Tetragonal Nb5WSn2 from first principles

Nb5WSn2 was derived from Nb5MoSn2 (P-4m2; itself a constructed crystal) by replacing Mo by W.

Structure relaxed by r2SCAN in our DFT code. Also run on that structure: the hybrid HSE06 (our DFT code) and the hybrid HISS+SOC (our DFT code). Relaxed separately: PBEsol (our DFT code).

Computing times, on virtual CPUs of a shared Intel Xeon server
Method | k-points | One run
r2SCAN (our DFT code) | 7×7×7 | 2.2 min on 1 CPU
PBEsol (our DFT code) | 7×7×7 | 78 s on 1 CPU
TM (VASP) | 7×7×7 | not given
r2SCAN+SOC (our DFT code) | 7×7×7 | 3.4 min on 2 CPUs
HSE06 (our DFT code) | 6×6×6 | 3.6 min on 4 CPUs
HISS+SOC (our DFT code) | 6×6×6 | 9.5 min on 16 CPUs
One run is the wall time to compute the 8-atom cell from scratch, at fixed geometry with those k-points, plus any analysis of its bands, orbitals and charges, which differs between methods.

HSE06 tends to make a metal's bands too wide and its moments too large, so a GGA is often nearer to measurement. HISS+SOC tends to make a metal's bands too wide and its moments too large, so a GGA is often nearer to measurement. HISS is a doubly range-separated hybrid on PBE, with exact exchange only at middle range. The density of states is a broadened average over interpolated bands, and can be 20% or more from the value at the Fermi level itself.

The crystal is tetragonal (P-4m2). Its primitive cell in extended XYZ format, in Å:
8
Lattice="5.2468 0 0 0 5.2468 0 0 0 5.3026" pbc="T T T"
Nb 0 0 0
Nb 2.623 1.294 1.348
Nb 1.294 2.623 3.954
Nb 2.623 3.953 1.348
Nb 3.953 2.623 3.954
W 0 0 2.651
Sn 2.623 0 3.99
Sn 0 2.623 1.313

At 0 K, r2SCAN finds no imaginary vibration in a supercell of 64 atoms.

Property | Method and value
Formation energy (eV/atom) | r2SCAN gives −0.160, PBEsol gives −0.167
Volume per atom (Å³) | r2SCAN gives 18.25, PBEsol gives 17.83
Bulk modulus (GPa) | PBEsol gives 190
Density of states at E_F (states/eV per atom) | r2SCAN gives 0.98, HSE06 gives 0.77, PBEsol gives 1.04, HISS+SOC gives 0.66

It has no band gap in r2SCAN, and the states at the Fermi level are mainly Nb d. It has none in HSE06 or HISS+SOC either.